Relaxed structures from a DFT study of Co(CH3N(CH2)CH2CH2N(CH3)CH3) adsorbed on Al/Co-terminated CoAl(110)

They can include metastable forms and reference structures, such as a clean host or a free molecule. Learned potentials proposed many of the starting structures, and made any amorphous part.

A slab (Al32C6Co33H15N2), relaxed in rev-vdW-DF2 with the first 32 atoms held:
88
Lattice="9.8332 0 0 -3.2777 9.2708 0 0 0 25" pbc="T T F"
Al 0 0 6
Co 2.458 0 6
Al 4.917 0 6
Co 7.375 0 6
Co -0.819 2.318 6
Al 1.639 2.318 6
Co 4.097 2.318 6
Al 6.555 2.318 6
Al -1.639 4.635 6
Co 0.819 4.635 6
Al 3.278 4.635 6
Co 5.736 4.635 6
Co -2.458 6.953 6
Al 0 6.953 6
Co 2.458 6.953 6
Al 4.917 6.953 6
Co 0.819 1.159 8.007
Al 3.278 1.159 8.007
Co 5.736 1.159 8.007
Al 8.194 1.159 8.007
Al 0 3.477 8.007
Co 2.458 3.477 8.007
Al 4.917 3.477 8.007
Co 7.375 3.477 8.007
Co -0.819 5.794 8.007
Al 1.639 5.794 8.007
Co 4.097 5.794 8.007
Al 6.555 5.794 8.007
Al -1.639 8.112 8.007
Co 0.819 8.112 8.007
Al 3.278 8.112 8.007
Co 5.736 8.112 8.007
Co 2.437 0.011 9.989
Al 9.83 0.005 10.043
Al 1.633 2.323 10.031
Co 4.1 2.317 9.981
Al 6.559 2.312 10.049
Co 8.999 2.334 10.012
Co 0.825 4.645 9.992
Al 3.286 4.641 10.009
Co 5.773 4.612 10.02
Co 2.46 6.95 9.991
Al 4.918 6.946 10.014
Co -2.456 6.958 9.988
Al 0.005 6.966 10.002
Al 1.626 9.259 10.004
Co 4.085 9.257 9.982
Al -1.629 4.636 10.063
Co 5.672 1.111 11.931
Co 2.499 3.507 11.936
Co 4.117 5.781 11.942
Co -0.785 5.88 11.936
Co 0.797 8.117 11.945
Al 8.123 1.039 12.025
Co 0.781 1.213 12.015
Co 5.717 8.07 11.958
Al 3.247 1.158 12.068
Al 4.908 3.464 12.063
Al 0.081 3.578 12.09
Al 6.572 5.821 12.07
Al 3.248 8.069 12.142
Al -1.658 8.153 12.123
Co 7.441 3.435 12.178
Al 1.668 5.823 12.156
Co -0.732 2.131 13.794
H 6.855 3.849 13.782
H 5.966 1.698 14.208
C 7.875 3.542 14.255
H 2.38 1.098 14.653
H -1.528 4.441 14.721
H 2.184 2.854 14.874
H -2.597 8.875 15.127
C 6.396 1.756 15.223
N 7.698 2.436 15.165
C 1.958 1.87 15.308
N 0.493 1.682 15.396
H 6.53 0.731 15.596
C 0.228 0.296 15.85
H 8.985 0.091 15.87
H 5.703 2.311 15.883
H 0.292 3.672 16.006
H 2.41 1.781 16.317
C -0.017 2.682 16.373
C 8.307 2.591 16.501
H 0.663 0.129 16.856
H 7.905 3.484 17.014
H 8.021 1.712 17.095
H 0.455 2.525 17.365

A slab (Al32C6Co33H15N2, net moment 4 μB), relaxed in rev-vdW-DF2 with the first 32 atoms held:
88
Lattice="9.8332 0 0 -3.2777 9.2708 0 0 0 25" pbc="T T F"
Al 0 0 6
Co 2.458 0 6
Al 4.917 0 6
Co 7.375 0 6
Co -0.819 2.318 6
Al 1.639 2.318 6
Co 4.097 2.318 6
Al 6.555 2.318 6
Al -1.639 4.635 6
Co 0.819 4.635 6
Al 3.278 4.635 6
Co 5.736 4.635 6
Co -2.458 6.953 6
Al 0 6.953 6
Co 2.458 6.953 6
Al 4.917 6.953 6
Co 0.819 1.159 8.007
Al 3.278 1.159 8.007
Co 5.736 1.159 8.007
Al 8.194 1.159 8.007
Al 0 3.477 8.007
Co 2.458 3.477 8.007
Al 4.917 3.477 8.007
Co 7.375 3.477 8.007
Co -0.819 5.794 8.007
Al 1.639 5.794 8.007
Co 4.097 5.794 8.007
Al 6.555 5.794 8.007
Al -1.639 8.112 8.007
Co 0.819 8.112 8.007
Al 3.278 8.112 8.007
Co 5.736 8.112 8.007
Co 2.45 0.005 9.999
Al 1.643 2.312 10.018
Co 4.088 2.327 10.01
Al 6.546 2.314 9.999
Co 9.004 2.314 9.979
Co 0.821 4.638 9.996
Co 5.736 4.632 10.018
Al 8.176 4.644 10.01
Co 2.464 6.948 9.994
Co -2.453 6.952 10.014
Al 0.007 6.963 9.995
Al 4.92 6.952 10.018
Al 1.651 9.264 10.022
Co 4.104 9.268 9.991
Al 0.009 0.005 10.053
Al 3.277 4.63 10.057
Co 5.777 1.183 11.942
Co 0.812 8.07 11.938
Al -0.029 3.465 11.961
Co 7.359 3.46 11.998
Co -0.806 5.814 11.983
Co 4.123 5.824 11.964
Co 5.722 8.087 11.963
Al 3.374 1.093 12.06
Al 8.227 1.137 12.071
Co 0.917 1.267 12.075
Co 2.417 3.394 12.056
Al 4.898 3.491 12.147
Al 1.669 5.782 12.096
Al -1.658 8.141 12.112
Al 3.263 8.125 12.144
Al 6.563 5.796 12.205
Co -1.317 4.446 13.735
C 1.29 2.451 13.751
H 2.156 3.231 13.804
H 1.716 1.633 14.366
H 9.093 1.184 14.512
N 0.178 3.075 14.615
H -1.703 7.266 14.959
H 1.313 4.769 15.105
H 0.013 6.849 15.109
C -0.55 1.964 15.262
C 0.755 3.98 15.638
H 6.43 5.754 15.626
C -0.971 6.74 15.585
H 8.319 2.295 15.669
N -1.343 5.31 15.678
H 0.066 1.519 16.07
H 1.476 3.428 16.277
H 6.825 4.151 16.293
C 7.137 5.203 16.261
C -0.339 4.584 16.506
H -0.954 7.192 16.598
H -0.857 3.793 17.065
H 0.108 5.267 17.253
H 7.113 5.624 17.286

A slab (Al32C6Co33H15N2, net moment 1.5 μB), relaxed in rev-vdW-DF2 with the first 32 atoms held:
88
Lattice="9.8332 0 0 -3.2777 9.2708 0 0 0 25" pbc="T T F"
Al 0 0 6
Co 2.458 0 6
Al 4.917 0 6
Co 7.375 0 6
Co -0.819 2.318 6
Al 1.639 2.318 6
Co 4.097 2.318 6
Al 6.555 2.318 6
Al -1.639 4.635 6
Co 0.819 4.635 6
Al 3.278 4.635 6
Co 5.736 4.635 6
Co -2.458 6.953 6
Al 0 6.953 6
Co 2.458 6.953 6
Al 4.917 6.953 6
Co 0.819 1.159 8.007
Al 3.278 1.159 8.007
Co 5.736 1.159 8.007
Al 8.194 1.159 8.007
Al 0 3.477 8.007
Co 2.458 3.477 8.007
Al 4.917 3.477 8.007
Co 7.375 3.477 8.007
Co -0.819 5.794 8.007
Al 1.639 5.794 8.007
Co 4.097 5.794 8.007
Al 6.555 5.794 8.007
Al -1.639 8.112 8.007
Co 0.819 8.112 8.007
Al 3.278 8.112 8.007
Co 5.736 8.112 8.007
Al 0.002 -0.001 10.04
Co 7.374 0.003 9.992
Co -0.802 2.304 9.995
Al 1.641 2.316 10.04
Co 4.107 2.331 9.984
Al 6.568 2.326 10.004
Co 0.816 4.636 9.993
Al 3.278 4.643 10.009
Co 5.735 4.635 9.986
Al 8.189 4.619 10.001
Co 7.367 6.939 9.984
Co 2.433 6.97 10.012
Al 4.91 6.951 10.009
Co -0.805 9.261 10.01
Al 4.912 0.001 10.062
Al -0.002 6.959 10.058
Co 5.807 1.221 11.938
Co 2.469 3.533 11.947
Co 7.392 3.464 11.944
Co -0.852 5.71 11.93
Co 4.075 5.808 11.932
Co 5.695 8.083 11.949
Co 0.883 1.116 12.05
Al 3.368 1.259 12.032
Al -1.715 8.005 12.034
Al 8.232 1.155 12.124
Al 0.015 3.44 12.109
Al 4.94 3.518 12.139
Al 1.622 5.808 12.086
Al 6.521 5.76 12.132
Al 3.27 8.124 12.072
Co 0.757 8.143 12.188
Co 2.33 0.113 13.742
C 1.228 7.808 14.149
H -0.811 6.244 14.285
H 1.628 6.817 14.451
H 1.978 8.553 14.458
H 2.028 3.044 14.668
H -0.098 1.988 14.822
N -0.009 8.081 14.933
C -0.733 6.829 15.219
H 3.466 2.318 15.407
H 9.567 0.346 15.483
N 1.712 1.107 15.46
C 2.379 2.431 15.51
C 0.252 1.306 15.607
H -1.753 7.025 15.575
H 4.276 0.339 15.959
H -0.177 6.235 15.97
C 0.227 8.856 16.177
H 2.148 2.935 16.47
C 2.205 0.256 16.58
H 0.021 1.737 16.602
H -1.841 8.769 16.79
H 0.611 8.203 16.985
H 2.334 0.861 17.496

A slab (Al32C6Co33H15N2, net moment 4.2 μB), relaxed in rev-vdW-DF2 with the first 32 atoms held:
88
Lattice="9.8332 0 0 -3.2777 9.2708 0 0 0 25" pbc="T T F"
Al 0 0 6
Co 2.458 0 6
Al 4.917 0 6
Co 7.375 0 6
Co -0.819 2.318 6
Al 1.639 2.318 6
Co 4.097 2.318 6
Al 6.555 2.318 6
Al -1.639 4.635 6
Co 0.819 4.635 6
Al 3.278 4.635 6
Co 5.736 4.635 6
Co -2.458 6.953 6
Al 0 6.953 6
Co 2.458 6.953 6
Al 4.917 6.953 6
Co 0.819 1.159 8.007
Al 3.278 1.159 8.007
Co 5.736 1.159 8.007
Al 8.194 1.159 8.007
Al 0 3.477 8.007
Co 2.458 3.477 8.007
Al 4.917 3.477 8.007
Co 7.375 3.477 8.007
Co -0.819 5.794 8.007
Al 1.639 5.794 8.007
Co 4.097 5.794 8.007
Al 6.555 5.794 8.007
Al -1.639 8.112 8.007
Co 0.819 8.112 8.007
Al 3.278 8.112 8.007
Co 5.736 8.112 8.007
Al 4.923 0.006 10.01
Co 7.368 0.005 10.011
Co -0.799 2.301 10.021
Al 1.629 2.316 10.042
Co 4.103 2.326 9.991
Al 6.563 2.321 10.021
Al -1.638 4.631 10.024
Co 0.818 4.634 9.996
Al 3.282 4.65 10.009
Co 5.743 4.634 9.995
Al -0.009 6.934 9.994
Al 4.91 6.95 10.014
Co 7.368 6.95 9.988
Co 2.447 6.965 10.004
Co -0.819 9.264 9.99
Al 0.002 0.004 10.055
Co 2.472 3.534 11.93
Co 7.38 3.467 11.949
Co -0.82 5.809 11.947
Co 4.093 5.804 11.95
Co 5.701 8.077 11.94
Al 3.226 1.209 12.005
Co 5.711 1.152 12.018
Co 0.795 8.109 11.961
Co 0.828 1.148 12.123
Al 8.182 1.143 12.125
Al 0.002 3.495 12.119
Al 4.928 3.497 12.125
Al 1.641 5.81 12.131
Al 6.554 5.783 12.147
Al -1.655 8.103 12.063
Al 3.268 8.105 12.175
Co 4.53 0.136 13.742
C 1.324 0.639 14.076
H 2.573 2.893 14.204
H -2.233 8.872 14.33
H 0.577 1.268 14.602
N 2.662 0.861 14.761
H 2.657 6.983 15.034
C 2.802 2.288 15.102
H 3.926 8.959 15.304
H 3.827 2.536 15.41
H 0.933 6.926 15.447
C 1.901 7.353 15.74
H -0.806 8.273 15.713
N 1.853 8.831 15.681
H 6.46 1.195 15.894
H 2.088 2.567 15.903
C 2.727 0.036 15.994
C 6.467 0.102 16.006
C 4.108 0.08 16.623
H 1.966 0.379 16.726
H 2.161 7.022 16.765
H 4.379 1.114 16.88
H 3.478 9.105 17.041
H 0.84 8.767 17.565

A slab (Al32C6Co33H15N2, net moment 1.1 μB), relaxed in rev-vdW-DF2 with the first 32 atoms held:
88
Lattice="9.8332 0 0 -3.2777 9.2708 0 0 0 25" pbc="T T F"
Al 0 0 6
Co 2.458 0 6
Al 4.917 0 6
Co 7.375 0 6
Co -0.819 2.318 6
Al 1.639 2.318 6
Co 4.097 2.318 6
Al 6.555 2.318 6
Al -1.639 4.635 6
Co 0.819 4.635 6
Al 3.278 4.635 6
Co 5.736 4.635 6
Co -2.458 6.953 6
Al 0 6.953 6
Co 2.458 6.953 6
Al 4.917 6.953 6
Co 0.819 1.159 8.007
Al 3.278 1.159 8.007
Co 5.736 1.159 8.007
Al 8.194 1.159 8.007
Al 0 3.477 8.007
Co 2.458 3.477 8.007
Al 4.917 3.477 8.007
Co 7.375 3.477 8.007
Co -0.819 5.794 8.007
Al 1.639 5.794 8.007
Co 4.097 5.794 8.007
Al 6.555 5.794 8.007
Al -1.639 8.112 8.007
Co 0.819 8.112 8.007
Al 3.278 8.112 8.007
Co 5.736 8.112 8.007
Al 0 0.008 10.003
Co 2.451 0.01 9.992
Co -0.819 2.33 9.995
Co 4.082 2.31 9.991
Al 6.571 2.313 10.036
Co 0.826 4.633 10.005
Al 3.283 4.631 10.025
Co 5.732 4.641 9.995
Al 8.193 4.635 10.029
Co 2.474 6.938 10.002
Co -2.459 6.962 9.993
Al -0.01 6.965 10.02
Al 1.635 9.261 9.989
Co 4.098 9.261 9.992
Al 1.637 2.324 10.052
Al 4.913 6.945 10.061
Co 5.707 1.063 11.927
Co 0.844 8.157 11.934
Co 0.782 1.137 11.955
Al 4.947 3.335 11.994
Co 2.496 3.526 12.038
Co 7.37 3.541 12.037
Co -0.816 5.789 11.952
Al 1.579 5.876 12.038
Co 5.757 8.188 11.954
Al 3.238 1.157 12.131
Al 8.163 1.19 12.086
Al 0.004 3.471 12.114
Co 4.05 5.635 12.109
Al 6.572 5.899 12.056
Al -1.603 8.124 12.141
Al 3.305 8.068 12.109
H 2.623 3.818 13.787
Co 5.808 4.54 13.756
C 3.021 4.911 13.762
H 2.179 5.471 14.241
H 4.145 7.019 14.64
H 7.763 2.195 14.659
N 4.148 4.92 14.761
H 6.092 1.685 14.969
H 3.923 2.886 15.221
H -1.31 4.359 15.225
C 6.931 2.27 15.37
C 4.182 6.248 15.42
N 6.545 3.694 15.51
C 4.092 3.829 15.766
C 7.725 4.462 15.971
H 5.113 6.385 15.985
H 7.468 5.527 16.051
H 3.316 6.356 16.101
H 7.243 1.864 16.354
C 5.425 3.792 16.498
H 3.252 3.981 16.474
H 8.075 4.09 16.954
H 5.561 4.706 17.091
H 5.458 2.942 17.201
